Relaxed structures from a DFT study of an O vacancy in a stack of orthorhombic Hf0.5Zr0.5O2 between TiN(111) electrodes with 5.6 more O per nm²

They can include metastable forms and reference structures, such as a clean host or a free molecule. Learned potentials proposed many of the starting structures, and made any amorphous part.

A periodic cell (Hf36N60O161Ti80Zr36, net moment 2.7 μB), relaxed in HSE06:
373
Lattice="15.1531 0 0 0 10.5307 0 -0.4786 1.3889 25.1728" pbc="T T T"
Ti 10.658 2.436 0.038
Ti 9.192 5.039 0.042
Ti 10.756 7.745 0.026
Ti 12.238 10.403 0.031
Ti 7.663 2.39 0.084
Ti 1.693 2.47 0.092
Ti 3.212 5.047 0.068
Ti 12.29 5.159 0.069
Ti 7.679 7.674 0.057
Ti 1.669 7.75 0.092
Ti 3.182 10.303 0.052
Ti 9.223 10.319 0.069
N 1.651 0.705 1.131
N 4.69 0.742 1.129
N 10.729 0.723 1.145
N 13.746 0.819 1.094
N 0.167 3.417 1.105
N 6.172 3.393 1.121
N 12.23 3.416 1.054
N 1.652 5.976 1.121
N 4.689 6.024 1.141
N 10.748 5.964 1.097
N 0.114 8.665 1.091
N 6.184 8.658 1.118
N 12.268 8.673 1.095
N 7.732 0.698 1.169
N 9.161 3.315 1.186
N 3.17 3.365 1.202
N 7.742 5.971 1.152
N 13.758 6.045 1.18
N 3.143 8.63 1.192
N 9.195 8.587 1.159
Ti 0.13 1.635 2.294
Ti 3.154 1.638 2.273
Ti 6.237 1.584 2.326
Ti 9.231 1.605 2.31
Ti 12.25 1.685 2.259
Ti 1.674 4.293 2.314
Ti 7.654 4.299 2.329
Ti 10.701 4.267 2.269
Ti 13.797 4.279 2.262
Ti 0.12 6.889 2.312
Ti 3.195 6.927 2.288
Ti 6.241 6.856 2.311
Ti 9.239 6.875 2.295
Ti 12.259 6.949 2.276
Ti 10.725 9.547 2.272
Ti 1.687 9.563 2.33
Ti 7.664 9.568 2.347
Ti 13.779 9.557 2.258
Ti 4.669 4.159 2.397
Ti 4.647 9.418 2.37
N 1.65 2.509 3.539
N 10.738 2.491 3.534
N 13.765 2.524 3.515
N 0.143 5.143 3.532
N 12.256 5.144 3.526
N 1.643 7.771 3.536
N 10.742 7.753 3.53
N 13.768 7.785 3.528
N 0.137 10.408 3.523
N 12.258 10.417 3.514
N 4.682 2.486 3.569
N 7.691 2.479 3.572
N 3.174 5.14 3.557
N 6.177 5.108 3.566
N 9.195 5.122 3.558
N 7.697 7.746 3.565
N 4.685 7.761 3.579
N 3.167 10.403 3.56
N 6.171 10.371 3.57
N 9.192 10.378 3.561
Ti 4.694 0.784 4.717
Ti 4.703 6.048 4.7
Ti 1.627 0.744 4.783
Ti 10.725 0.712 4.781
Ti 13.778 0.735 4.774
Ti 0.12 3.399 4.767
Ti 9.25 3.362 4.795
Ti 12.261 3.367 4.776
Ti 1.644 6.004 4.781
Ti 7.67 5.958 4.843
Ti 10.732 5.973 4.787
Ti 13.792 6.003 4.8
Ti 9.244 8.616 4.789
Ti 12.258 8.623 4.772
Ti 0.11 8.657 4.782
Ti 7.659 0.688 4.857
Ti 6.21 3.336 4.853
Ti 3.143 3.368 4.861
Ti 3.128 8.631 4.871
Ti 6.217 8.603 4.862
N 3.147 1.637 5.936
N 12.227 1.655 5.917
N 1.612 4.297 5.947
N 10.744 4.28 5.902
N 3.166 6.9 5.939
N 12.242 6.912 5.936
N 10.739 9.546 5.894
N 13.742 9.537 5.927
N 0.117 1.634 5.95
N 6.152 1.574 6.016
N 9.219 1.601 5.96
N 7.729 4.225 6.012
N 4.673 4.266 5.979
N 13.753 4.273 5.953
N 6.164 6.826 6.003
N 0.148 6.89 5.964
N 9.229 6.865 5.961
N 4.653 9.546 5.982
N 7.727 9.486 6.024
N 1.612 9.57 5.953
Ti 1.637 2.544 7.029
Ti 13.736 2.515 7.047
Ti 10.732 2.573 7.003
Ti 3.14 5.178 7.005
Ti 12.2 5.155 7.007
Ti 1.656 7.817 7.046
Ti 10.742 7.841 7.001
Ti 13.774 7.802 7.028
Ti 12.217 10.439 6.99
Ti 4.638 2.472 7.139
Ti 7.69 2.455 7.057
Ti 0.127 5.122 7.096
Ti 6.161 5.059 7.122
Ti 9.258 5.126 7.093
Ti 7.702 7.7 7.07
Ti 4.67 7.75 7.109
Ti 6.139 10.32 7.117
Ti 0.116 10.406 7.074
Ti 9.264 10.383 7.087
Ti 3.108 10.475 7.053
O 10.709 0.828 8.229
O 13.822 0.647 8.343
O 1.569 0.835 8.291
O 12.268 3.427 8.274
O 3.136 3.492 8.279
O 10.737 6.108 8.257
O 3.157 8.735 8.276
O 12.275 8.697 8.252
O 7.545 5.812 8.45
O 1.688 6.017 8.382
O 4.535 0.617 8.543
O 7.473 0.596 8.526
O 6.321 3.179 8.509
O 9.292 3.252 8.457
O -0.011 3.372 8.469
O 4.542 5.896 8.524
O 14.015 5.997 8.477
O 6.321 8.452 8.49
O 9.319 8.508 8.456
O -0.038 8.616 8.482
Hf 13.439 9.626 9.741
Hf 13.458 4.302 9.818
Hf 5.911 1.491 9.869
Hf 0.476 1.879 9.911
Hf 8.06 4.179 9.871
Hf 3.179 4.734 9.946
Hf 5.81 6.835 9.916
Hf 0.485 6.976 9.855
Hf 8.062 9.427 9.871
Hf 10.636 1.88 10.015
Hf 10.62 7.129 10.036
Hf 3.331 9.805 10.035
O 12.08 5.746 10.64
O 12.052 11.027 10.584
O 1.798 3.327 10.734
O 9.236 5.729 10.706
O 1.839 8.474 10.676
O 9.254 11.029 10.747
O 1.984 0.631 10.828
O 11.992 3.185 10.83
O 6.626 5.184 10.837
O 4.638 8.391 10.819
O 12.033 8.484 10.809
O 4.369 3.321 10.95
O 7.281 7.772 10.872
O 6.667 10.411 10.902
O 7.113 2.632 10.998
O 1.899 5.957 10.967
O 14.58 10.914 10.957
O 14.568 5.684 11.083
O 14.504 8.333 11.096
O 9.478 3.277 11.212
O 9.486 8.611 11.165
O 4.461 0.714 11.257
O 4.384 5.915 11.282
Zr 13.38 2.051 12.045
Zr 2.972 2.052 12.077
Zr 10.976 4.631 12.118
Zr 10.886 10.046 12.059
Zr 13.05 7.213 12.165
Zr 3.041 7.37 12.15
Zr 0.913 9.91 12.163
Zr 0.36 4.133 12.297
O 10.669 6.784 12.254
Zr 8.508 1.702 12.43
Zr 5.624 4.282 12.385
Zr 8.518 7.021 12.39
Zr 5.438 9.649 12.467
O 11.866 3.193 13.409
O 12.396 5.711 13.43
O 7.148 5.772 13.369
O 6.914 8.408 13.387
O 11.918 8.555 13.391
O 12.323 11.031 13.376
O 7.027 11.053 13.431
O 1.901 3.223 13.482
O 6.944 3.158 13.485
O 1.647 8.417 13.458
O 2.191 11.121 13.454
O 4.384 2.719 13.569
O 2.286 5.974 13.596
O 4.364 7.977 13.713
O 9.616 10.554 13.669
O 9.728 5.205 13.794
O 14.23 7.777 13.846
O -0.228 10.472 13.84
O 14.382 2.646 13.9
O -0.189 5.167 14.032
O 4.798 5.214 13.995
O 9.249 2.589 14.099
O 9.211 7.886 14.109
O 4.717 10.545 14.152
Hf 10.975 1.625 14.558
Hf 10.938 6.907 14.571
Hf 13.262 9.553 14.64
Hf 0.811 1.638 14.681
Hf 5.824 1.689 14.722
Hf 13.234 4.237 14.667
Hf 8.175 4.279 14.742
Hf 0.754 6.883 14.705
Hf 5.883 6.903 14.671
Hf 3.046 9.52 14.691
Hf 8.096 9.565 14.7
Hf 3.068 4.394 14.763
O 11.883 3.003 15.907
O 7.151 5.677 15.949
O 12.198 5.667 15.887
O 11.865 8.295 15.884
O 12.218 10.912 15.915
O 1.779 3.016 15.992
O 6.819 3.038 16.013
O 1.79 8.258 15.991
O 6.801 8.305 15.959
O 2.101 10.899 15.983
O 7.142 10.949 15.971
O 2.085 5.635 16.082
O -0.275 1.106 16.415
O 9.843 1.11 16.39
O 4.171 3.738 16.424
O 4.759 6.403 16.413
O 9.834 6.389 16.363
O 14.271 9.017 16.415
O 4.787 1.179 16.518
O 14.218 3.748 16.498
O 9.172 3.775 16.508
O -0.274 6.387 16.496
O 4.136 9.01 16.454
O 9.152 9.068 16.481
Zr 8.225 1.986 17.238
Zr 13.225 1.983 17.208
Zr 10.857 4.649 17.178
Zr 8.227 7.276 17.222
Zr 13.21 7.282 17.174
Zr 5.765 9.916 17.243
Zr 10.831 9.915 17.199
Zr 3.128 2.021 17.301
Zr 0.691 4.628 17.301
Zr 5.796 4.644 17.258
Zr 3.141 7.263 17.294
Zr 0.726 9.902 17.278
O 12.204 5.914 18.434
O 11.834 3.268 18.47
O 7.147 5.95 18.502
O 11.848 8.538 18.456
O 7.154 11.203 18.528
O 12.193 11.179 18.515
O 1.767 3.332 18.592
O 6.812 3.323 18.582
O 2.087 5.962 18.623
O 1.776 8.6 18.586
O 6.796 8.582 18.552
O 2.078 11.232 18.583
O 14.257 2.596 18.947
O 9.807 5.234 18.906
O 14.248 7.907 18.927
O 4.144 2.649 19.044
O 9.188 2.585 19.003
O -0.31 5.253 19.021
O 4.718 5.27 18.952
O 4.159 7.905 19.028
O 9.192 7.868 18.973
O -0.306 10.516 19.01
O 4.735 10.531 18.984
O 9.811 10.491 18.973
Hf 13.151 4.322 19.715
Hf 10.882 6.951 19.728
Hf 13.167 9.573 19.75
Hf 0.704 1.728 19.823
Hf 5.822 1.72 19.767
Hf 10.853 1.706 19.764
Hf 8.217 4.342 19.799
Hf 3.092 4.374 19.849
Hf 0.684 6.996 19.789
Hf 5.826 6.973 19.758
Hf 3.135 9.62 19.829
Hf 8.169 9.592 19.787
O 11.844 3.032 21.046
O 12.16 5.656 20.961
O 11.811 8.313 21.017
O 7.097 5.634 21.067
O 7.107 10.912 21.087
O 12.198 10.985 21.132
O 1.712 3.038 21.176
O 6.776 3.033 21.185
O 2.069 5.692 21.218
O 1.696 8.315 21.194
O 6.798 8.274 21.172
O 2.114 10.932 21.179
O 9.701 6.301 21.331
O 14.209 3.676 21.368
O 4.731 6.32 21.395
O -0.358 6.402 21.435
O 14.164 9.008 21.424
O 4.744 11.607 21.422
O 9.741 11.581 21.419
O 9.222 3.673 21.474
O 9.197 8.939 21.486
O -0.309 11.591 21.531
O 4.128 3.698 21.555
O 4.136 8.934 21.551
Zr 3.157 1.999 22.247
Zr 8.194 1.972 22.239
Zr 10.812 9.871 22.215
Zr 13.268 2.104 22.335
Zr 10.84 4.726 22.316
Zr 3.169 7.198 22.281
Zr 8.191 7.17 22.258
Zr 0.594 9.844 22.262
Zr 5.698 4.735 22.402
Zr 0.437 4.766 22.377
Zr 5.686 9.999 22.414
Zr 13.229 7.303 22.521
O 11.679 6.331 23.345
O 14.035 5.524 23.615
O 11.901 8.873 23.646
O 11.849 3.223 23.726
O 7.009 5.86 23.731
O -0.298 3.054 23.85
O 4.217 5.71 23.832
O -0.244 8.399 23.816
O 4.219 10.948 23.841
O 7.119 11.029 23.782
O 5.726 3.208 23.889
O 9.608 5.255 23.865
O 5.711 8.481 23.898
O 13.317 11.228 23.895
O 8.638 2.813 24.024
O 2.733 2.925 24.01
O 1.417 5.617 23.979
O 8.695 8.141 23.994
O 2.72 8.221 23.998
O 1.215 10.854 23.953
O 10.205 10.869 23.984
Ti 4.176 3.988 25.148
Ti 13.366 3.981 25.079
Ti -0.388 6.613 25.113
Ti 5.691 6.641 25.136
Ti 13.292 9.11 25.092
Ti -0.34 11.852 25.141
Ti 5.706 11.888 25.133
Ti 4.156 9.257 25.152

A periodic cell (Hf36N60O161Ti80Zr36, net moment 0.9 μB), relaxed in HSE06:
373
Lattice="15.1531 0 0 0 10.5307 0 -0.4786 1.3889 25.1728" pbc="T T T"
Ti 10.672 2.454 0.031
Ti 10.769 7.762 0.033
Ti 12.257 10.424 0.024
Ti 7.681 2.409 0.081
Ti 1.719 2.497 0.085
Ti 3.222 5.061 0.081
Ti 9.214 5.06 0.055
Ti 12.314 5.179 0.07
Ti 7.702 7.694 0.058
Ti 1.697 7.778 0.09
Ti 3.193 10.315 0.062
Ti 9.232 10.339 0.077
N 1.675 0.727 1.13
N 10.745 0.741 1.145
N 4.71 0.758 1.131
N 13.764 0.838 1.089
N 0.19 3.439 1.102
N 6.192 3.407 1.125
N 12.248 3.434 1.054
N 1.669 5.998 1.121
N 4.711 6.043 1.147
N 10.77 5.985 1.099
N 0.134 8.686 1.088
N 6.203 8.673 1.122
N 12.285 8.688 1.098
N 7.746 0.719 1.174
N 9.183 3.333 1.182
N 3.186 3.382 1.205
N 7.753 5.989 1.157
N 13.777 6.07 1.187
N 3.163 8.645 1.2
N 9.218 8.602 1.158
Ti 6.257 1.601 2.337
Ti 9.245 1.632 2.306
Ti 0.153 1.656 2.285
Ti 3.178 1.67 2.281
Ti 12.269 1.707 2.262
Ti 1.697 4.31 2.324
Ti 7.674 4.31 2.319
Ti 10.723 4.287 2.274
Ti 13.821 4.3 2.26
Ti 0.146 6.915 2.313
Ti 6.262 6.876 2.326
Ti 9.255 6.896 2.293
Ti 3.22 6.952 2.296
Ti 12.276 6.966 2.287
Ti 4.672 9.455 2.344
Ti 1.712 9.576 2.336
Ti 7.694 9.578 2.335
Ti 10.746 9.563 2.274
Ti 13.799 9.578 2.253
Ti 4.693 4.197 2.368
N 1.667 2.537 3.535
N 10.756 2.511 3.536
N 13.782 2.551 3.511
N 0.156 5.168 3.535
N 12.27 5.169 3.526
N 1.661 7.797 3.532
N 10.764 7.776 3.537
N 13.787 7.814 3.525
N 0.153 10.433 3.523
N 12.281 10.442 3.513
N 4.703 2.513 3.571
N 7.715 2.496 3.57
N 6.196 5.125 3.574
N 9.215 5.142 3.562
N 3.189 5.157 3.558
N 4.706 7.781 3.58
N 7.722 7.763 3.566
N 3.187 10.418 3.556
N 6.196 10.388 3.569
N 9.218 10.397 3.561
Ti 10.747 0.741 4.784
Ti 1.621 0.781 4.794
Ti 4.673 0.765 4.77
Ti 13.793 0.77 4.766
Ti 0.126 3.41 4.779
Ti 3.184 3.373 4.842
Ti 9.263 3.381 4.787
Ti 12.286 3.401 4.774
Ti 1.633 6.042 4.802
Ti 4.679 6.027 4.767
Ti 7.696 5.974 4.849
Ti 10.746 6.003 4.791
Ti 13.799 6.031 4.796
Ti 3.175 8.635 4.845
Ti 9.264 8.632 4.788
Ti 0.117 8.681 4.781
Ti 12.293 8.669 4.78
Ti 7.695 0.701 4.857
Ti 6.233 3.359 4.852
Ti 6.227 8.624 4.852
N 0.142 1.68 5.947
N 3.161 1.669 5.923
N 12.255 1.689 5.918
N 1.665 4.322 5.943
N 10.755 4.307 5.9
N 3.18 6.934 5.932
N 12.264 6.953 5.937
N 1.669 9.587 5.945
N 10.757 9.576 5.896
N 13.773 9.579 5.941
N 6.177 1.59 6.013
N 9.243 1.624 5.963
N 7.752 4.232 6.013
N 4.693 4.274 5.982
N 13.765 4.307 5.956
N 6.186 6.847 6.012
N 0.161 6.947 5.953
N 9.248 6.888 5.967
N 4.693 9.543 5.973
N 7.755 9.498 6.014
Ti 1.692 2.575 7.011
Ti 10.751 2.595 6.996
Ti 13.779 2.553 7.031
Ti 3.175 5.226 7.022
Ti 12.209 5.197 7.005
Ti 1.702 7.835 7.027
Ti 13.805 7.831 7.03
Ti 10.758 7.868 7.004
Ti 0.152 10.458 7.039
Ti 3.189 10.499 7.018
Ti 12.228 10.472 6.985
Ti 4.661 2.502 7.112
Ti 7.721 2.459 7.07
Ti 6.187 5.06 7.118
Ti 9.264 5.144 7.092
Ti 0.144 5.19 7.052
Ti 7.729 7.73 7.073
Ti 4.684 7.782 7.106
Ti 6.19 10.333 7.111
Ti 9.273 10.406 7.097
O 1.616 0.861 8.304
O 10.749 0.851 8.251
O 12.268 3.434 8.314
O 3.154 3.484 8.284
O 1.643 6.102 8.338
O 10.746 6.13 8.271
O 3.17 8.76 8.274
O 12.316 8.764 8.282
O 4.552 0.625 8.533
O 7.525 0.585 8.513
O 13.973 0.754 8.504
O 6.358 3.198 8.506
O 9.347 3.253 8.499
O -0.058 3.416 8.522
O 7.524 5.838 8.503
O 4.546 5.882 8.53
O 14.015 6.063 8.523
O 6.371 8.476 8.518
O 9.358 8.506 8.504
O -0.046 8.67 8.528
Hf 13.465 4.359 9.737
Hf 13.458 9.64 9.749
Hf 0.437 1.761 9.771
Hf 0.457 7.003 9.779
Hf 5.87 1.542 9.884
Hf 8.047 4.176 9.868
Hf 5.854 6.794 9.884
Hf 8.025 9.44 9.851
Hf 10.652 1.935 9.986
Hf 3.261 4.577 10.022
Hf 10.587 7.168 10.023
Hf 3.299 9.835 10.022
O 12.076 5.774 10.623
O 12.1 11.059 10.618
O 1.732 3.19 10.686
O 9.241 5.733 10.73
O 1.832 8.444 10.662
O 9.321 11.061 10.743
O 4.572 3.126 10.774
O 4.613 8.402 10.794
O 12.013 8.51 10.813
O 1.91 0.633 10.862
O 7.242 2.559 10.919
O 12.08 3.251 10.873
O 6.627 5.148 10.881
O 1.898 5.911 10.893
O 7.241 7.793 10.915
O 6.689 10.454 10.931
O 14.57 5.725 11.125
O 14.494 8.398 11.127
O 14.58 11.072 11.14
O 9.52 3.287 11.225
O 9.446 8.628 11.188
O 4.438 0.668 11.258
O 4.415 5.933 11.25
Zr 13.062 1.905 12.123
Zr 3.052 2.125 12.09
Zr 10.874 4.691 12.093
Zr 3.075 7.396 12.098
Zr 10.862 10.018 12.051
Zr 0.911 4.575 12.211
Zr 13.026 7.194 12.156
Zr 0.915 9.827 12.175
O 10.666 6.802 12.257
Zr 8.466 1.689 12.397
Zr 5.438 4.336 12.412
Zr 8.47 7.02 12.414
Zr 5.44 9.628 12.44
O 6.865 3.143 13.441
O 11.835 3.202 13.397
O 12.391 5.647 13.386
O 7.078 5.786 13.403
O 6.895 8.413 13.421
O 11.91 8.53 13.401
O 7.031 11.044 13.443
O 12.295 10.973 13.418
O 2.098 11.121 13.44
O 1.664 3.077 13.464
O 2.118 5.869 13.454
O 1.655 8.349 13.453
O 9.602 10.553 13.642
O 4.319 2.682 13.668
O 9.652 5.218 13.745
O 4.338 7.956 13.683
O 14.21 2.456 13.844
O -0.193 5.08 13.946
O 14.202 7.705 13.86
O -0.234 10.361 13.883
O 9.222 2.588 14.048
O 4.705 5.257 14.074
O 9.209 7.882 14.108
O 4.681 10.53 14.099
Hf 10.915 1.608 14.604
Hf 10.927 6.874 14.571
Hf 0.711 1.573 14.714
Hf 5.823 1.651 14.728
Hf 13.254 4.186 14.666
Hf 3.028 4.255 14.677
Hf 8.097 4.256 14.709
Hf 0.712 6.846 14.721
Hf 5.849 6.903 14.714
Hf 3.015 9.515 14.68
Hf 8.094 9.548 14.72
Hf 13.249 9.49 14.683
O 11.87 2.959 15.904
O 12.176 5.601 15.861
O 11.86 8.23 15.894
O 12.176 10.862 15.927
O 1.763 2.952 15.976
O 6.798 3.009 15.998
O 2.078 5.589 15.988
O 7.122 5.64 15.96
O 1.769 8.215 15.981
O 6.804 8.281 15.982
O 2.061 10.852 15.986
O 7.114 10.916 15.979
O 9.816 6.361 16.339
O 14.831 1.039 16.449
O 9.799 1.08 16.357
O 4.136 3.715 16.397
O 14.245 3.679 16.443
O 4.128 8.985 16.409
O 14.263 8.952 16.429
O 4.762 1.138 16.501
O 9.157 3.742 16.453
O -0.307 6.315 16.459
O 4.772 6.405 16.477
O 9.149 9.037 16.478
Zr 13.194 1.949 17.226
Zr 8.195 1.975 17.245
Zr 10.818 4.617 17.17
Zr 8.218 7.236 17.241
Zr 13.198 7.233 17.195
Zr 10.806 9.877 17.226
Zr 3.116 1.983 17.297
Zr 0.712 4.588 17.274
Zr 5.748 4.619 17.267
Zr 3.127 7.238 17.288
Zr 0.71 9.858 17.304
Zr 5.744 9.881 17.26
O 12.176 5.887 18.424
O 11.825 3.252 18.46
O 7.124 5.932 18.513
O 11.843 8.513 18.458
O 7.132 11.187 18.528
O 12.169 11.158 18.526
O 1.756 3.299 18.578
O 6.805 3.303 18.57
O 2.067 5.923 18.574
O 1.768 8.563 18.59
O 6.787 8.562 18.566
O 2.059 11.201 18.58
O 14.245 2.567 18.933
O 9.768 5.225 18.873
O 14.242 7.874 18.924
O 4.142 2.627 19.019
O 9.189 2.578 18.972
O -0.329 5.225 18.974
O 4.701 5.24 18.967
O 4.15 7.887 19.01
O 9.193 7.856 18.961
O -0.321 10.482 19.022
O 4.712 10.507 18.978
O 9.782 10.48 18.959
Hf 13.144 4.3 19.714
Hf 10.87 6.925 19.737
Hf 0.691 1.699 19.826
Hf 5.809 1.699 19.774
Hf 10.833 1.69 19.779
Hf 8.197 4.326 19.807
Hf 0.677 6.953 19.786
Hf 5.809 6.955 19.77
Hf 13.152 9.546 19.768
Hf 3.124 9.589 19.845
Hf 8.154 9.569 19.804
Hf 3.08 4.336 19.852
O 12.128 5.617 20.942
O 11.846 3 21.041
O 11.803 8.287 21.018
O 7.074 5.607 21.074
O 7.083 10.884 21.086
O 12.18 10.957 21.138
O 1.715 3.005 21.163
O 6.776 3.004 21.173
O 2.045 5.665 21.181
O 6.796 8.242 21.178
O 1.681 8.285 21.196
O 2.101 10.904 21.176
O 9.676 6.27 21.312
O 14.214 3.657 21.351
O 4.7 6.307 21.395
O -0.384 6.371 21.413
O 14.158 8.99 21.428
O 9.711 11.548 21.405
O 4.719 11.585 21.413
O 9.226 3.642 21.452
O 4.123 3.673 21.549
O 9.196 8.911 21.478
O -0.32 11.572 21.528
O 4.127 8.907 21.554
Zr 8.181 1.952 22.25
Zr 10.799 9.851 22.226
Zr 3.142 1.974 22.26
Zr 13.269 2.094 22.34
Zr 10.826 4.712 22.323
Zr 8.187 7.143 22.277
Zr 3.136 7.163 22.3
Zr 0.588 9.828 22.273
Zr 5.676 4.732 22.417
Zr 0.426 4.752 22.389
Zr 5.668 9.983 22.425
Zr 13.238 7.302 22.548
O 11.685 6.312 23.343
O 14.057 5.528 23.62
O 11.908 8.867 23.649
O 11.86 3.225 23.722
O 7.004 5.871 23.728
O -0.281 3.065 23.837
O 9.582 5.268 23.84
O 4.227 5.709 23.837
O -0.227 8.406 23.813
O 4.23 10.951 23.845
O 7.134 11.045 23.77
O 5.742 3.213 23.887
O 1.458 5.653 23.936
O 5.729 8.489 23.905
O 1.238 10.873 23.937
O 13.337 11.225 23.894
O 8.657 2.818 24.014
O 2.749 2.937 24.007
O 8.715 8.15 23.987
O 2.737 8.235 23.998
O 10.221 10.88 23.979
Ti 13.38 4.001 25.08
Ti -0.383 6.634 25.121
Ti 5.708 6.649 25.142
Ti 13.304 9.128 25.093
Ti -0.321 11.867 25.141
Ti 5.733 11.899 25.136
Ti 4.192 3.991 25.164
Ti 4.17 9.261 25.166
